Relaxed structures: amorphous Fe60B33Nb7

A learned potential made each cell by melting and quenching, and DFT then relaxed it at 0 K.

A cell of the glass, with its volume free (33 B, 60 Fe and 7 Nb atoms), relaxed in r2SCAN:
100
Lattice="10.047 0 0 0 10.047 0 0 0 10.047" pbc="T T T"
Fe 8.114 5.454 0.052
B 2.786 2.389 0.38
Nb 0.604 1.388 0.514
Fe 3.326 6.199 0.474
Fe 7.69 8.132 0.464
Fe 5.469 0.051 0.586
B 3.247 0.724 0.881
Fe 8.358 3.043 0.911
Fe 1.823 4.068 1.016
Fe 8.09 0.399 1.052
Fe 3.117 8.54 1.094
Fe 0.595 8.636 1.206
B 9.749 4.804 1.316
Fe 5.377 7.882 1.444
Fe 4.572 2.361 1.544
Fe 6.134 4.289 1.464
B 6.957 6.361 1.614
Fe 9.077 6.826 1.919
B 2.1 10.024 2.04
B 8.853 8.872 2.226
Fe 2.321 2 2.374
B 3.644 6.979 2.424
B 8.861 1.75 2.497
Fe 3.719 4.555 2.479
Fe 6.693 1.928 2.624
Fe 0.186 3.208 2.624
B 6.276 9.658 2.559
Fe 4.244 0.133 2.724
Nb 1.362 5.96 2.761
Fe 5.449 6.05 3.044
Fe 0.369 0.336 3.119
Nb 8.116 4.806 3.191
Fe 7.194 7.817 3.222
B 2.024 3.727 3.413
Fe 2.373 8.427 3.441
Fe 8.107 0.137 3.651
B 2.408 0.463 3.796
Fe 5.653 3.801 3.913
Fe 9.719 8.169 3.989
Fe 3.938 2.177 4.138
B 3.303 6.636 4.08
Fe 4.878 8.208 4.089
B 9.634 6.141 4.292
Fe 5.965 0.335 4.584
Fe 9.217 2.088 4.597
Fe 1.587 2.075 4.81
B 8.127 6.863 4.762
Fe 0.517 4.35 4.851
Nb 3.289 4.657 5.201
B 9.551 0.058 5.268
Fe 1.295 6.744 5.334
Fe 1.394 9.196 5.36
Fe 3.64 9.997 5.384
Fe 6.23 6.445 5.604
Fe 7.839 8.78 5.697
B 4.96 3.008 5.772
Nb 7.263 3.083 5.794
Fe 8.694 5.372 6.066
Fe 3.537 7.32 6.115
B 5.435 4.61 6.236
B 7.033 0.476 6.434
B 1.732 3.471 6.477
Fe 3.312 2.3 6.723
Fe 5.584 8.787 6.75
B 9.677 9.119 6.732
Fe 5.311 1.214 6.854
Fe 9.851 3.356 6.894
B 2.711 8.996 7.001
Fe 8.828 1.041 7.061
Nb 1.31 0.885 7.178
Fe 1.143 5.331 7.351
B 3.694 0.184 7.547
Fe 6.845 5.283 7.687
Fe 1.141 7.981 7.671
B 7.054 1.763 7.772
B 5.609 6.993 7.756
Fe 5.515 3.297 7.863
Fe 4.069 5.453 7.852
Nb 8.07 7.512 7.998
B 9.07 5.303 8.12
Fe 8.06 3.383 8.417
B 9.872 2.143 8.546
Fe 1.96 3.012 8.589
B 2.332 6.516 8.579
Fe 3.846 7.975 8.609
B 5.082 9.824 8.564
Fe 7.132 9.931 8.588
B 5.942 8.306 9.031
Fe 9.572 9.474 8.999
Fe 3.968 1.509 9.077
B 8.409 1.423 9.228
B 2.208 4.937 9.199
Fe 2.308 9.769 9.251
Fe 0.086 4.073 9.417
B 6.433 4.23 9.488
B 1.909 7.811 9.68
Fe 4.186 3.979 9.809
Fe 5.755 6.256 9.76
Fe 0.422 6.378 9.838
Fe 6.376 2.128 9.855

A cell of the glass, with its volume free (33 B, 60 Fe and 7 Nb atoms), relaxed in r2SCAN:
100
Lattice="9.989 0 0 0 9.989 0 0 0 9.989" pbc="T T T"
Fe 5.36 5.598 0.044
B 5.312 2.825 0.121
Fe 5.176 8.071 0.135
B 3.053 7.646 0.194
B 0.459 9.695 0.278
B 7.222 8.863 0.447
Fe 5.171 0.575 0.567
Nb 7.316 3.948 0.589
B 3.449 4.527 0.592
Fe 3.304 2.418 0.66
Fe 9.756 5.533 0.863
B 9.417 1.045 1.039
Fe 7.352 6.708 1.287
Fe 1.277 7.954 1.295
Fe 9.482 3.068 1.492
Fe 7.304 1.194 1.553
Fe 1.769 4.04 1.668
Fe 3.596 6.28 1.74
Fe 8.868 9.226 1.734
Fe 3.7 8.768 1.942
Fe 1.371 0.665 2.041
B 3.536 0.827 1.994
Fe 5.372 2.608 2.14
B 3.874 4.103 2.263
B 8.397 4.977 2.318
Fe 6.34 8.661 2.306
B 1.306 5.945 2.393
Fe 9.397 6.929 2.779
B 0.978 2.521 2.874
Fe 5.882 5.342 2.984
Fe 9.204 1.476 3.22
Fe 2.953 2.371 3.247
Fe 7.528 3.27 3.232
B 7.474 0.174 3.37
Fe 5.085 0.431 3.415
Fe 0.114 4.358 3.448
Fe 2.121 7.556 3.45
B 8.278 8.596 3.556
B 7.139 7.179 3.675
Fe 0.462 9.11 3.774
Fe 2.779 9.819 4.078
Nb 2.952 5.114 4.201
Nb 4.644 7.598 4.216
Fe 4.899 3.278 4.303
Fe 8.17 5.395 4.297
Fe 6.666 1.546 4.779
Fe 0.734 6.225 4.838
Fe 6.707 8.936 4.84
Fe 1.129 1.801 4.867
B 5.152 5.3 5.064
Fe 8.824 7.539 5.241
Fe 9.016 2.987 5.333
B 0.965 4.002 5.429
Nb 8.948 0.198 5.462
Fe 3.751 1.468 5.548
B 2.632 3.224 5.451
Fe 6.816 3.993 5.639
Fe 6.672 6.557 5.707
B 0.688 8.331 5.688
B 5.333 0.138 5.772
Fe 2.613 7.548 6.023
B 3.723 9.367 5.978
B 4.223 6.214 6.227
B 7.632 2.005 6.531
Fe 4.18 4.091 6.455
B 7.495 8.26 6.582
Fe 9.036 5.385 6.692
Fe 1.692 9.865 6.681
B 0.497 7 6.818
Fe 5.278 8.121 6.868
Fe 5.563 2.331 6.966
B 0.183 3.499 6.955
Fe 7.004 0.128 7.136
Nb 1.911 5.174 7.196
Fe 9.337 8.647 7.484
Fe 9.471 1.614 7.618
Fe 5.955 5.348 7.571
B 3.274 8.717 7.593
Nb 2.285 2.239 7.728
Fe 4.599 0.261 7.815
Fe 7.899 3.531 7.843
Fe 3.87 6.773 8.371
B 0.683 0.112 8.527
B 0.138 6.243 8.487
Fe 1.544 7.88 8.503
Fe 7.034 7.771 8.565
B 5.969 3.65 8.715
Fe 3.983 4.035 8.74
B 4.372 1.908 8.934
Fe 8.073 5.742 8.888
Fe 6.764 1.689 9.019
Fe 0.074 3.991 8.996
B 6.319 9.633 9.043
Fe 8.556 0.082 9.315
B 2.093 3.789 9.534
Nb 2.779 9.922 9.639
B 8.715 2.229 9.653
Fe 0.874 1.88 9.838
Fe 1.9 5.898 9.857
Fe 9.282 7.709 9.875

A cell of the glass, with its volume free (33 B, 60 Fe and 7 Nb atoms), relaxed in r2SCAN:
100
Lattice="10.0441 0 0 0 10.0441 0 0 0 10.0441" pbc="T T T"
Fe 5.999 0.794 0.009
Fe 4.633 6.391 0.049
B 6.75 5.733 0.436
B 6.337 7.675 0.433
B 1.537 7.945 0.537
Fe 0.166 4.404 0.686
Fe 8.298 6.98 0.846
Fe 8.196 0.869 0.93
Fe 9.857 8.915 1.12
Fe 0.856 1.572 1.184
Fe 4.87 9.038 1.244
Nb 3.868 1.881 1.35
Fe 5.657 4.349 1.404
B 6.467 2.329 1.516
Fe 2.872 4.561 1.561
Fe 2.227 9.714 1.578
Fe 0.441 6.569 1.775
Fe 7.211 8.793 2.029
Fe 5.864 6.617 2.144
Fe 7.999 5.125 2.249
Nb 3.124 7.351 2.255
Nb 9.027 2.636 2.459
B 1.185 3.501 2.505
B 8.923 7.762 2.742
B 9.981 4.751 2.794
B 6.966 3.396 2.871
Fe 9.232 0.053 3
B 3.895 9.912 2.977
Nb 6.213 0.746 3.31
Fe 5.091 3.065 3.289
B 7.37 6.958 3.477
Fe 4.213 5.519 3.648
Fe 1.675 5.602 3.605
Fe 0.735 8.231 3.679
B 3.974 1.431 3.771
Fe 2.827 3.3 3.766
Fe 5.317 8.191 3.82
Nb 1.605 1.046 3.912
B 2.74 8.945 3.904
Fe 6.475 4.951 4.203
Fe 9.205 6.133 4.24
B 9.412 1.589 4.428
Fe 8.048 8.692 4.472
Fe 0.431 3.635 4.58
Fe 8.12 3.279 4.897
B 4.529 3.909 4.896
B 9.783 9.958 5.133
B 1.39 6.851 5.178
Fe 4.103 9.886 5.163
Fe 3.471 7.31 5.252
B 6.195 9.445 5.376
Fe 7.795 0.865 5.67
Fe 2.644 4.835 5.69
B 0.474 5.446 5.747
Fe 1.629 9.046 5.733
Fe 3.763 2.228 5.775
B 1.805 2.726 5.784
Nb 6.755 6.926 5.904
Fe 9.704 7.651 6.098
Fe 6.083 2.773 6.24
B 7.192 4.635 6.29
Fe 5.026 5.088 6.269
Fe 9.953 1.777 6.377
B 5.103 8.539 6.483
B 3.623 0.644 7.05
Fe 7.247 9.021 7.129
Fe 5.589 0.608 7.233
B 2.7 3.271 7.241
Fe 0.787 3.958 7.17
Fe 1.669 6.474 7.248
Fe 8.898 5.573 7.318
Fe 8.185 3.209 7.473
Fe 3.171 8.789 7.493
Fe 9.67 9.686 7.499
Fe 1.9 1.387 7.584
Fe 4.431 6.819 7.59
B 8.524 7.65 7.728
B 1.162 8.378 7.658
Fe 3.301 4.919 8.248
Fe 7.911 1.007 8.328
B 6.332 2.294 8.449
Fe 4.165 2.359 8.443
Nb 6.039 4.595 8.471
B 9.513 4.027 8.814
B 0.667 5.272 8.774
Fe 7.085 6.818 8.755
Fe 5.4 8.613 8.818
Fe 0.017 2.011 9.011
Fe 0.013 7.307 9.072
Fe 3.728 0.17 9.264
Fe 1.362 9.573 9.292
Fe 1.993 3.41 9.46
Fe 7.858 8.935 9.513
B 9.492 0.137 9.585
B 2.189 1.379 9.716
Fe 2.177 6.152 9.869
B 5.593 2.86 10.001
Fe 7.823 3.237 9.981
B 4.179 3.969 9.953
B 3.21 8.272 9.987

A cell of the glass, with its volume free (33 B, 60 Fe and 7 Nb atoms), relaxed in r2SCAN:
100
Lattice="10.0297 0 0 0 10.0297 0 0 0 10.0297" pbc="T T T"
Fe 6.499 0.341 0.025
Fe 8.95 1.537 0.356
Fe 9.606 4.07 0.616
B 8.229 6.947 0.59
Nb 3.731 9.66 0.558
B 2.211 7.69 0.905
B 5.519 4.145 1.004
Fe 8.432 8.941 1.143
Fe 5.058 2.141 1.168
Fe 7.411 5.215 1.248
Fe 0.75 9.362 1.161
Fe 2.129 1.304 1.318
Fe 2.909 3.845 1.252
Nb 6.056 7.879 1.327
B 7.179 1.745 1.499
Fe 0.192 6.853 1.454
B 3.756 7.703 1.897
B 8.547 2.849 1.975
B 0.905 4.882 1.98
Fe 4.921 5.787 2.133
Fe 2.504 6.089 2.316
Fe 0.644 2.68 2.37
B 4.776 3.721 2.477
Fe 8.177 7.148 2.772
Fe 2.047 8.437 2.908
B 9.835 8.466 2.883
Fe 6.805 3.319 3.019
Fe 9.02 4.757 2.955
B 1.406 0.642 3.14
Nb 8.767 0.641 3.063
Fe 6.013 0.961 3.092
B 6.886 5.59 3.123
B 7.032 8.978 3.259
Fe 4.644 9.051 3.3
B 3.583 4.56 3.384
Nb 3.502 2.052 3.463
B 9.06 2.886 3.724
Fe 1.612 4.245 3.856
Fe 6.083 7.323 4.118
Nb 0.382 6.557 4.192
Fe 5.433 4.793 4.348
Fe 0.602 9.35 4.646
Fe 2.802 9.936 4.668
Fe 0.807 1.886 4.842
B 4.758 0.573 4.87
Fe 8.566 8.31 4.918
B 3.747 3.82 5.02
Fe 7.712 5.722 4.963
Nb 3.258 6.309 5.103
Fe 6.783 9.97 5.181
Fe 8.051 2.094 5.311
Fe 5.631 2.399 5.336
B 6.955 3.877 5.343
Fe 9.554 4.127 5.418
B 5.502 6.29 5.848
Fe 4.645 8.699 5.837
Fe 2.147 3.916 6.173
Fe 3.519 1.82 6.326
B 0.91 5.583 6.305
Fe 6.88 7.683 6.38
Fe 9.337 0.347 6.451
Fe 0.942 7.663 6.509
B 5.319 0.701 6.608
Fe 1.949 9.845 6.818
Fe 8.917 6.353 6.886
B 3.001 7.939 6.912
B 9.238 2.586 7.001
Nb 4.986 4.322 7.019
Fe 1.191 2.026 7.207
Fe 7.731 4.032 7.199
B 8.665 8.425 7.255
B 6.773 5.901 7.459
Fe 2.592 5.91 7.606
Fe 7.327 1.693 7.694
Fe 4.794 7.009 7.741
B 0.229 9.04 7.776
Fe 6.437 9.473 7.77
Fe 0.376 4.245 7.877
B 0.635 6.23 8.077
Fe 3.956 9.482 8.054
B 9.547 1.551 8.388
Fe 2.907 3.434 8.399
B 2.822 1.27 8.47
Fe 4.976 1.657 8.519
B 8.856 3.114 8.837
Fe 7.237 7.564 8.838
Fe 1.959 8.02 8.821
Fe 8.629 9.78 8.884
B 3.858 5.094 9.04
Fe 1.063 0.28 9.061
Fe 8.482 5.398 9.099
Fe 9.668 7.633 9.156
B 5.318 8.486 9.273
B 4.72 3.537 9.51
Fe 5.884 5.437 9.454
Fe 1.119 2.605 9.657
Fe 6.956 3.152 9.798
B 3.445 2.149 9.912
Fe 1.614 5.496 9.891
Fe 3.891 6.853 10.005
